Relaxed structures from a DFT study of Ni(iPr-amd) adsorbed on Ni-terminated δ-Ni2Si(100) (axes b < a < c)

They can include metastable forms and reference structures, such as a clean host or a free molecule. Learned potentials proposed many of the starting structures, and made any amorphous part.

A slab (C8H17N2Ni73Si36), relaxed in rev-vdW-DF2 with the first 48 atoms held:
136
Lattice="13.1821 0 0 -5.6624 11.904 0 0 0 25" pbc="T T F"
Ni -0.02 1.707 6
Ni 10.021 3.691 6
Ni 6.881 5.675 6
Ni 3.74 7.659 6
Ni 0.599 9.643 6
Ni -2.542 11.627 6
Ni 4.464 1.849 6.646
Ni 1.323 3.833 6.646
Ni -1.818 5.817 6.646
Ni 8.223 7.801 6.646
Ni 5.083 9.785 6.646
Ni 1.942 11.769 6.646
Si 8.826 1.8 6.872
Si 5.686 3.784 6.872
Si 2.545 5.768 6.872
Si -0.596 7.752 6.872
Si -3.737 9.736 6.872
Si 6.305 11.72 6.872
Si 2.235 1.8 7.232
Si -0.905 3.784 7.232
Si 9.136 5.768 7.232
Si 5.995 7.752 7.232
Si 2.854 9.736 7.232
Si -0.286 11.72 7.232
Ni 11.055 1.849 7.459
Ni 7.914 3.833 7.459
Ni 4.773 5.817 7.459
Ni 1.632 7.801 7.459
Ni -1.508 9.785 7.459
Ni -4.649 11.769 7.459
Ni 6.571 1.707 8.104
Ni 3.43 3.691 8.104
Ni 0.289 5.675 8.104
Ni -2.851 7.659 8.104
Ni 7.19 9.643 8.104
Ni 4.049 11.627 8.104
Ni 3.47 0.277 8.508
Ni 0.33 2.261 8.508
Ni 10.371 4.245 8.508
Ni 7.23 6.229 8.508
Ni 4.09 8.213 8.508
Ni 0.949 10.197 8.508
Ni 12.169 0.135 9.154
Ni 9.028 2.119 9.154
Ni 5.887 4.103 9.154
Ni 2.747 6.087 9.154
Ni -0.394 8.071 9.154
Ni -3.535 10.055 9.154
Si 7.799 0.186 9.304
Si 4.658 2.172 9.35
Si 5.286 10.099 9.295
Si 1.528 4.159 9.372
Si -1.614 6.138 9.356
Si 8.437 8.121 9.357
Si 1.191 0.144 9.787
Si 11.234 2.127 9.782
Si 8.086 4.122 9.78
Si 4.945 6.093 9.788
Si 1.808 8.075 9.79
Si -1.334 10.063 9.794
Ni 5.553 0.103 9.909
Ni 2.415 2.092 9.931
Ni -0.719 4.074 9.931
Ni 9.318 6.055 9.932
Ni 6.193 8.039 9.898
Ni 3.032 10.034 9.893
Ni 6.879 2.222 10.539
Ni 3.757 4.208 10.549
Ni -2.529 8.172 10.537
Ni 7.529 10.145 10.539
Ni 10.03 0.221 10.601
Ni 0.624 6.202 10.559
Ni 10.055 3.743 11.036
Ni 3.784 7.731 10.991
Ni -2.511 11.681 11.04
Ni -0.002 1.736 11.053
Ni 6.885 5.73 11.051
Ni 0.629 9.657 11.066
Ni 5.075 9.81 11.495
Ni 1.922 11.737 11.527
Ni 4.463 1.828 11.584
Ni 1.296 3.789 11.604
Ni -1.824 5.804 11.583
Ni 8.218 7.776 11.597
Si 8.779 1.72 12.079
Ni 11.03 1.83 12.222
Ni 7.894 3.811 12.193
Ni 4.703 5.811 12.238
Si 5.996 7.723 12.201
Si 2.796 9.749 12.203
Ni -1.543 9.752 12.216
Ni -4.664 11.723 12.218
Si -0.301 11.694 12.23
Si 6.25 11.656 12.225
Si 2.235 1.764 12.258
Si 5.631 3.731 12.302
Si -0.926 3.774 12.26
Si 9.134 5.75 12.264
Si -0.608 7.685 12.302
Ni 1.671 7.739 12.271
Si -3.802 9.639 12.349
Si 2.461 5.636 12.361
Ni 6.573 1.661 12.893
Ni 3.406 3.623 12.919
Ni 0.243 5.628 12.931
Ni -2.854 7.61 12.911
Ni 7.12 9.613 12.893
Ni 3.995 11.546 13.051
Ni 4.156 8.418 13.386
H 7.549 1.459 14.518
H 9.986 2.207 14.642
H 4.348 6.255 14.817
H 6.686 7.203 14.943
N 3.954 11.333 14.95
N 4.511 9.035 15.144
H 1.382 11.834 15.353
C 7.626 0.854 15.46
C 4.448 10.284 15.64
C 9.971 1.815 15.672
C 9.103 0.561 15.765
C 4.152 6.68 15.818
H 3.073 6.877 15.899
C 6.469 7.669 15.917
H 11.012 1.604 15.959
H 7.07 8.589 15.985
C 4.968 7.949 16.055
H 7.191 1.472 16.259
H 9.578 2.605 16.33
H 4.431 5.914 16.558
H 6.804 6.978 16.705
H 9.089 0.24 16.817
C 5.004 10.539 17.038
H 4.762 8.253 17.092
H 5.907 9.942 17.201
H 5.29 11.588 17.159
H 4.288 10.283 17.836

A slab (C8H17N2Ni73Si36), relaxed in rev-vdW-DF2 with the first 48 atoms held:
136
Lattice="13.1821 0 0 -5.6624 11.904 0 0 0 25" pbc="T T F"
Ni -0.02 1.707 6
Ni 10.021 3.691 6
Ni 6.881 5.675 6
Ni 3.74 7.659 6
Ni 0.599 9.643 6
Ni -2.542 11.627 6
Ni 4.464 1.849 6.646
Ni 1.323 3.833 6.646
Ni -1.818 5.817 6.646
Ni 8.223 7.801 6.646
Ni 5.083 9.785 6.646
Ni 1.942 11.769 6.646
Si 8.826 1.8 6.872
Si 5.686 3.784 6.872
Si 2.545 5.768 6.872
Si -0.596 7.752 6.872
Si -3.737 9.736 6.872
Si 6.305 11.72 6.872
Si 2.235 1.8 7.232
Si -0.905 3.784 7.232
Si 9.136 5.768 7.232
Si 5.995 7.752 7.232
Si 2.854 9.736 7.232
Si -0.286 11.72 7.232
Ni 11.055 1.849 7.459
Ni 7.914 3.833 7.459
Ni 4.773 5.817 7.459
Ni 1.632 7.801 7.459
Ni -1.508 9.785 7.459
Ni -4.649 11.769 7.459
Ni 6.571 1.707 8.104
Ni 3.43 3.691 8.104
Ni 0.289 5.675 8.104
Ni -2.851 7.659 8.104
Ni 7.19 9.643 8.104
Ni 4.049 11.627 8.104
Ni 3.47 0.277 8.508
Ni 0.33 2.261 8.508
Ni 10.371 4.245 8.508
Ni 7.23 6.229 8.508
Ni 4.09 8.213 8.508
Ni 0.949 10.197 8.508
Ni 12.169 0.135 9.154
Ni 9.028 2.119 9.154
Ni 5.887 4.103 9.154
Ni 2.747 6.087 9.154
Ni -0.394 8.071 9.154
Ni -3.535 10.055 9.154
Si 7.791 0.184 9.314
Si 1.525 4.157 9.345
Si 5.293 10.1 9.341
Si 4.675 2.16 9.394
Si -1.617 6.141 9.359
Si 8.434 8.133 9.39
Si 1.173 0.139 9.775
Si 11.234 2.136 9.78
Si 8.086 4.121 9.79
Si 4.955 6.083 9.793
Si 1.806 8.089 9.799
Si -1.329 10.056 9.78
Ni 2.418 2.094 9.906
Ni -0.724 4.08 9.926
Ni 9.32 6.067 9.933
Ni 6.186 8.037 9.925
Ni 3.046 10.026 9.883
Ni 5.557 0.091 9.982
Ni 10.032 0.235 10.535
Ni 0.615 6.193 10.532
Ni -2.5 8.161 10.54
Ni 7.481 10.157 10.528
Ni 6.877 2.227 10.575
Ni 3.763 4.174 10.569
Ni -2.542 11.663 10.918
Ni 0.029 1.775 11.017
Ni 10.05 3.748 11.043
Ni 6.946 5.777 11.04
Ni 3.781 7.692 11.036
Ni 0.617 9.713 11.085
Ni 1.916 11.751 11.53
Ni 4.462 1.755 11.636
Ni 1.31 3.82 11.578
Ni -1.834 5.805 11.595
Ni 8.255 7.853 11.634
Ni 5.073 9.753 11.574
Si 2.2 1.772 12.212
Si 8.816 1.759 12.152
Ni 11.064 1.827 12.196
Ni 7.885 3.837 12.218
Ni 4.787 5.766 12.209
Ni 1.626 7.765 12.212
Si 2.854 9.715 12.176
Ni -1.556 9.76 12.21
Ni -4.718 11.72 12.177
Si 5.63 3.657 12.331
Si -0.907 3.78 12.26
Si 2.514 5.691 12.296
Si 9.127 5.78 12.261
Si -0.636 7.691 12.279
Si 6.003 7.735 12.252
Si 6.231 11.635 12.284
Si -0.289 11.66 12.493
Si -3.76 9.737 12.662
Ni 3.399 3.648 12.929
Ni 0.273 5.648 12.898
Ni -2.856 7.635 12.934
Ni 7.146 9.619 12.931
Ni 4.007 11.607 12.882
Ni 6.666 1.664 12.968
Ni -2.477 11.895 13.294
H 1.454 10.381 14.083
N 6.015 0.212 14.253
H 8.76 0.251 14.723
H 1.768 2.91 14.785
C 1.215 11.063 14.916
N 3.839 0.725 14.955
H 3.523 3.331 14.961
H 1.105 0.54 15.1
C 5.125 0.859 15.134
C 2.634 2.865 15.46
H -0.543 9.91 15.467
C 2.552 11.535 15.474
H 3.17 10.657 15.714
C 2.928 1.418 15.897
C 0.406 10.24 15.917
H 6.793 1.863 16.038
C 1.641 0.615 16.059
C 5.733 1.687 16.241
H 0.982 9.343 16.19
H 5.242 2.667 16.31
H 2.407 3.503 16.328
H 8.125 0.24 16.385
H -3.808 11.5 16.412
H 0.982 1.109 16.788
H 0.187 10.792 16.845
H 3.426 1.45 16.88
H 5.633 1.195 17.223

A slab (C8H17N2Ni73Si36), relaxed in rev-vdW-DF2 with the first 48 atoms held:
136
Lattice="13.1821 0 0 -5.6624 11.904 0 0 0 25" pbc="T T F"
Ni -0.02 1.707 6
Ni 10.021 3.691 6
Ni 6.881 5.675 6
Ni 3.74 7.659 6
Ni 0.599 9.643 6
Ni -2.542 11.627 6
Ni 4.464 1.849 6.646
Ni 1.323 3.833 6.646
Ni -1.818 5.817 6.646
Ni 8.223 7.801 6.646
Ni 5.083 9.785 6.646
Ni 1.942 11.769 6.646
Si 8.826 1.8 6.872
Si 5.686 3.784 6.872
Si 2.545 5.768 6.872
Si -0.596 7.752 6.872
Si -3.737 9.736 6.872
Si 6.305 11.72 6.872
Si 2.235 1.8 7.232
Si -0.905 3.784 7.232
Si 9.136 5.768 7.232
Si 5.995 7.752 7.232
Si 2.854 9.736 7.232
Si -0.286 11.72 7.232
Ni 11.055 1.849 7.459
Ni 7.914 3.833 7.459
Ni 4.773 5.817 7.459
Ni 1.632 7.801 7.459
Ni -1.508 9.785 7.459
Ni -4.649 11.769 7.459
Ni 6.571 1.707 8.104
Ni 3.43 3.691 8.104
Ni 0.289 5.675 8.104
Ni -2.851 7.659 8.104
Ni 7.19 9.643 8.104
Ni 4.049 11.627 8.104
Ni 3.47 0.277 8.508
Ni 0.33 2.261 8.508
Ni 10.371 4.245 8.508
Ni 7.23 6.229 8.508
Ni 4.09 8.213 8.508
Ni 0.949 10.197 8.508
Ni 12.169 0.135 9.154
Ni 9.028 2.119 9.154
Ni 5.887 4.103 9.154
Ni 2.747 6.087 9.154
Ni -0.394 8.071 9.154
Ni -3.535 10.055 9.154
Si 8.427 8.115 9.297
Si 5.277 10.106 9.305
Si 7.799 0.188 9.351
Si 4.669 2.175 9.372
Si 1.527 4.154 9.356
Si -1.605 6.136 9.357
Si 1.193 0.143 9.782
Si 11.227 2.138 9.781
Si 8.086 4.109 9.788
Si 4.948 6.091 9.79
Si 1.807 8.079 9.794
Si -1.33 10.065 9.787
Ni 5.557 0.108 9.931
Ni 2.422 2.09 9.931
Ni -0.723 4.071 9.933
Ni 9.334 6.054 9.899
Ni 6.173 8.05 9.894
Ni 3.032 10.023 9.91
Ni 10.02 0.238 10.539
Ni 6.898 2.224 10.549
Ni 0.612 6.189 10.537
Ni -2.513 8.161 10.538
Ni 3.764 4.218 10.558
Ni 7.509 10.14 10.601
Ni 0.014 1.758 11.036
Ni 6.924 5.745 10.988
Ni 0.631 9.697 11.04
Ni 10.026 3.746 11.051
Ni 3.77 7.674 11.066
Ni -2.523 11.657 11.053
Ni 8.215 7.822 11.497
Ni 5.064 9.753 11.529
Ni 4.438 1.805 11.603
Ni 1.317 3.819 11.583
Ni -1.823 5.791 11.598
Ni 1.941 11.748 11.585
Si 6.258 11.64 12.08
Ni 11.036 1.826 12.193
Ni 7.844 3.827 12.238
Si 9.137 5.739 12.203
Ni 1.599 7.768 12.215
Si 5.938 7.765 12.204
Si -3.791 9.67 12.223
Ni -1.523 9.739 12.218
Si 2.842 9.711 12.233
Ni -4.673 11.749 12.222
Si 8.772 1.747 12.304
Si 2.215 1.79 12.26
Si -0.907 3.766 12.265
Si 2.533 5.701 12.302
Ni 4.811 5.755 12.269
Si -0.659 7.655 12.348
Si -0.287 11.685 12.258
Si 5.603 3.654 12.361
Ni 6.547 1.64 12.919
Ni 3.385 3.643 12.931
Ni 0.287 5.625 12.911
Ni -2.919 7.629 12.891
Ni 4.052 11.582 12.894
Ni 7.139 9.559 13.05
Ni 7.286 6.418 13.383
H 5.053 11.341 14.52
H -0.028 0.218 14.628
H 7.383 4.259 14.843
H 9.753 5.117 14.933
N 7.117 9.339 14.948
N 7.645 7.033 15.14
H 4.555 9.855 15.423
C 5.147 10.777 15.485
C 7.605 8.285 15.633
C 7.501 11.727 15.657
C 7.214 4.699 15.841
C 6.627 10.478 15.769
H 6.144 4.934 15.933
C 9.566 5.606 15.901
H -2.983 6.505 15.948
H -4.635 11.508 15.917
C 8.078 5.941 16.055
H 12.791 0.614 16.326
H 4.735 11.427 16.271
H 7.475 3.932 16.587
H 9.886 4.915 16.696
H 6.628 10.162 16.823
C 8.189 8.536 17.021
H 7.898 6.262 17.092
H 8.494 9.581 17.131
H 9.085 7.924 17.169
H 7.483 8.296 17.832

A slab (C8H17N2Ni73Si36), relaxed in rev-vdW-DF2 with the first 48 atoms held:
136
Lattice="13.1821 0 0 -5.6624 11.904 0 0 0 25" pbc="T T F"
Ni -0.02 1.707 6
Ni 10.021 3.691 6
Ni 6.881 5.675 6
Ni 3.74 7.659 6
Ni 0.599 9.643 6
Ni -2.542 11.627 6
Ni 4.464 1.849 6.646
Ni 1.323 3.833 6.646
Ni -1.818 5.817 6.646
Ni 8.223 7.801 6.646
Ni 5.083 9.785 6.646
Ni 1.942 11.769 6.646
Si 8.826 1.8 6.872
Si 5.686 3.784 6.872
Si 2.545 5.768 6.872
Si -0.596 7.752 6.872
Si -3.737 9.736 6.872
Si 6.305 11.72 6.872
Si 2.235 1.8 7.232
Si -0.905 3.784 7.232
Si 9.136 5.768 7.232
Si 5.995 7.752 7.232
Si 2.854 9.736 7.232
Si -0.286 11.72 7.232
Ni 11.055 1.849 7.459
Ni 7.914 3.833 7.459
Ni 4.773 5.817 7.459
Ni 1.632 7.801 7.459
Ni -1.508 9.785 7.459
Ni -4.649 11.769 7.459
Ni 6.571 1.707 8.104
Ni 3.43 3.691 8.104
Ni 0.289 5.675 8.104
Ni -2.851 7.659 8.104
Ni 7.19 9.643 8.104
Ni 4.049 11.627 8.104
Ni 3.47 0.277 8.508
Ni 0.33 2.261 8.508
Ni 10.371 4.245 8.508
Ni 7.23 6.229 8.508
Ni 4.09 8.213 8.508
Ni 0.949 10.197 8.508
Ni 12.169 0.135 9.154
Ni 9.028 2.119 9.154
Ni 5.887 4.103 9.154
Ni 2.747 6.087 9.154
Ni -0.394 8.071 9.154
Ni -3.535 10.055 9.154
Si 5.27 10.093 9.193
Si 7.795 0.189 9.338
Si 8.446 8.12 9.349
Si 4.66 2.169 9.356
Si 1.531 4.158 9.373
Si -1.612 6.138 9.351
Si 1.191 0.133 9.79
Si 11.234 2.134 9.78
Si 8.09 4.112 9.779
Si 4.939 6.096 9.802
Ni 6.198 8.047 9.85
Si 1.81 8.075 9.802
Si -1.34 10.059 9.801
Ni 5.553 0.096 9.926
Ni 2.411 2.088 9.93
Ni -0.715 4.074 9.922
Ni 9.318 6.052 9.921
Ni 3.02 10.03 9.906
Ni 6.885 2.216 10.53
Ni 3.753 4.199 10.546
Ni -2.531 8.163 10.537
Ni 9.995 0.256 10.575
Ni 0.624 6.193 10.553
Ni 7.565 10.117 10.608
Ni 10.057 3.753 11.027
Ni 6.893 5.698 11.047
Ni 3.799 7.756 11.047
Ni -2.516 11.689 11.035
Ni 0.006 1.727 11.055
Ni 0.6 9.646 11.081
Ni 5.118 9.863 11.357
Ni 4.454 1.82 11.585
Ni 1.301 3.796 11.607
Ni -1.826 5.807 11.574
Ni 8.203 7.776 11.588
Ni 1.927 11.705 11.575
Si 5.999 7.674 12.094
Si 6.293 11.694 12.072
Si 8.764 1.677 12.155
Ni 11.02 1.846 12.215
Si -0.921 3.782 12.243
Ni 7.905 3.78 12.203
Si 9.126 5.739 12.247
Ni 4.697 5.785 12.24
Si 2.826 9.726 12.239
Ni -1.602 9.761 12.229
Si 2.228 1.768 12.261
Si 5.637 3.717 12.314
Si -0.62 7.704 12.3
Ni 1.661 7.731 12.258
Ni -4.645 11.713 12.26
Si -0.304 11.68 12.253
Si 2.457 5.628 12.398
Si -3.881 9.606 12.417
Ni 6.552 1.65 12.883
Ni 3.411 3.616 12.927
Ni 0.232 5.639 12.93
Ni -2.869 7.598 12.904
Ni 6.968 9.607 13.044
Ni 4.11 11.529 13.013
Ni 4.529 8.738 13.395
H 10.261 2.418 14.456
H 6.581 6.609 14.508
N 5.789 9.425 14.743
H 7.998 1.183 14.811
H 7.958 7.663 14.919
N 4.641 11.5 14.892
C 7.015 7.243 15.296
C 5.546 10.66 15.35
C 10.587 2.046 15.443
H 11.683 1.955 15.418
H 4.221 7.234 15.356
C 9.905 0.722 15.78
C 8.38 0.843 15.792
C 6.06 8.333 15.759
H 2.247 11.78 16.019
H 10.317 2.811 16.188
H 7.243 6.589 16.152
C 4.715 7.746 16.204
H 7.408 10.556 16.42
H 12.26 0.217 16.546
H 8.072 1.578 16.55
C 6.429 11.04 16.527
H 4.036 8.531 16.572
H 6.53 8.795 16.638
H 10.19 0.448 16.808
H 4.859 7.002 17.003
H 6.005 10.747 17.5
